Relaxed structures: In0.1875Ga0.8125P0.5Sb0.5/AlP on GaAs(001)

Each layer is strained to the substrate's lattice, and an alloy is one quasirandom cell.

Bulk In0.1875Ga0.8125P0.5Sb0.5, strained in its (001) plane (13 Ga, 3 In, 8 P and 8 Sb atoms), relaxed in r2SCAN+rVV10:
32
Lattice="7.9917 0 0 0 7.9917 0 0 0 12.0295" pbc="T T T"
Ga 3.893 4.019 0.654
Ga 0.171 4.175 0.781
Ga 3.987 7.952 0.769
In 7.982 7.861 0.92
Sb 5.97 4.039 2.204
P 2.085 4.069 2.163
P 5.835 7.911 2.255
P 2.138 7.967 2.254
Ga 2.065 2.046 3.451
Ga 5.944 1.83 3.595
Ga 2.151 5.998 3.612
Ga 5.79 6.119 3.756
Sb 0.05 1.986 5.076
Sb 0.001 5.991 5.095
Sb 3.956 1.969 5.229
P 3.937 6.058 5.177
Ga 3.999 4.19 6.565
Ga 7.919 3.986 6.695
Ga 3.894 7.82 6.76
In 0.162 7.983 6.945
Sb 2.016 4.1 8.19
Sb 5.903 4.055 8.319
P 2.184 7.799 8.366
Sb 5.881 7.967 8.453
In 2.176 1.87 9.749
Ga 2.052 6.044 9.923
Ga 5.758 2.055 9.962
Ga 5.997 5.967 10.086
Sb 7.944 2.071 11.332
P 0.075 5.965 11.286
P 3.97 6.003 11.369
P 3.99 1.971 11.481

A superlattice of the two layers (24 Al, 20 Ga, 4 In, 36 P and 12 Sb atoms), relaxed in r2SCAN:
96
Lattice="7.9917 0 0 0 7.9917 0 0 0 33.8617" pbc="T T T"
Ga 3.893 3.995 0.677
Ga 0.117 4.028 0.756
Ga 3.969 7.989 0.795
In 0 7.97 0.853
P 2.048 4.032 2.144
Sb 5.956 3.997 2.228
P 5.853 7.955 2.234
P 2.112 7.983 2.255
Ga 2.059 2.043 3.472
Ga 5.933 1.821 3.641
Ga 2.113 5.986 3.584
Ga 5.81 6.131 3.713
Sb 0.048 1.986 5.101
Sb 7.983 5.991 5.101
P 3.936 6.058 5.131
Sb 3.941 1.968 5.254
Ga 3.998 4.209 6.56
Ga 7.915 3.989 6.71
Ga 3.891 7.805 6.751
In 0.163 7.978 6.959
Sb 2.019 4.104 8.197
Sb 5.896 4.055 8.327
P 2.19 7.795 8.37
Sb 5.874 7.959 8.456
In 2.186 1.867 9.757
Ga 2.057 6.047 9.933
Ga 5.76 2.049 9.97
Ga 5.992 5.966 10.097
Sb 7.951 2.06 11.344
P 0.078 5.972 11.283
P 3.969 6.002 11.388
P 3.997 1.967 11.499
Ga 3.889 4.017 12.707
Ga 0.185 4.185 12.8
Ga 3.999 7.948 12.827
In 7.983 7.848 12.97
P 2.074 4.067 14.217
Sb 5.993 4.063 14.215
P 5.846 7.901 14.328
P 2.144 7.953 14.302
Ga 2.043 2.03 15.493
Ga 5.983 1.869 15.598
Ga 2.167 5.998 15.681
Ga 5.8 6.091 15.831
Sb 0.043 1.973 17.146
Sb 3.982 2.015 17.191
Sb 0.025 6.019 17.172
P 3.947 6.012 17.275
Al 3.995 4.131 18.715
Al 3.967 7.887 18.722
Al 0.04 0.001 18.84
Al 0.001 3.998 18.789
P 2.018 4.017 20.082
P 5.975 4.022 20.073
P 2.033 7.977 20.13
P 5.971 7.979 20.067
Al 2.026 2.011 21.402
Al 5.969 2.002 21.379
Al 2.001 5.986 21.438
Al 5.997 6.001 21.416
P 4.003 2.004 22.736
P 7.988 2.003 22.686
P 4.003 5.991 22.741
P 7.989 5.994 22.734
Al 0 0.012 24.03
Al 3.998 0.002 24.049
Al 7.99 3.988 24.037
Al 4.001 3.996 24.056
P 1.993 0.004 25.357
P 6.001 0.004 25.356
P 1.995 3.993 25.362
P 6 3.993 25.364
Al 1.995 1.996 26.683
Al 5.998 1.997 26.678
Al 1.993 5.997 26.679
Al 5.999 5.995 26.674
P 4 1.991 27.988
P 7.988 1.999 28.001
P 4 5.999 27.99
P 7.987 5.992 28
Al 4.006 0.003 29.32
Al 7.981 0 29.316
Al 3.997 3.991 29.296
Al 7.988 3.995 29.324
P 1.993 0.002 30.61
P 2.012 3.99 30.618
P 5.976 3.992 30.631
P 5.999 0.004 30.663
Al 1.995 1.988 31.935
Al 2.009 6 31.916
Al 5.988 2.015 31.98
Al 5.98 5.978 31.96
P 0.021 5.921 33.21
P 3.967 1.97 33.274
P 0.019 2.076 33.26
P 3.972 6.018 33.267
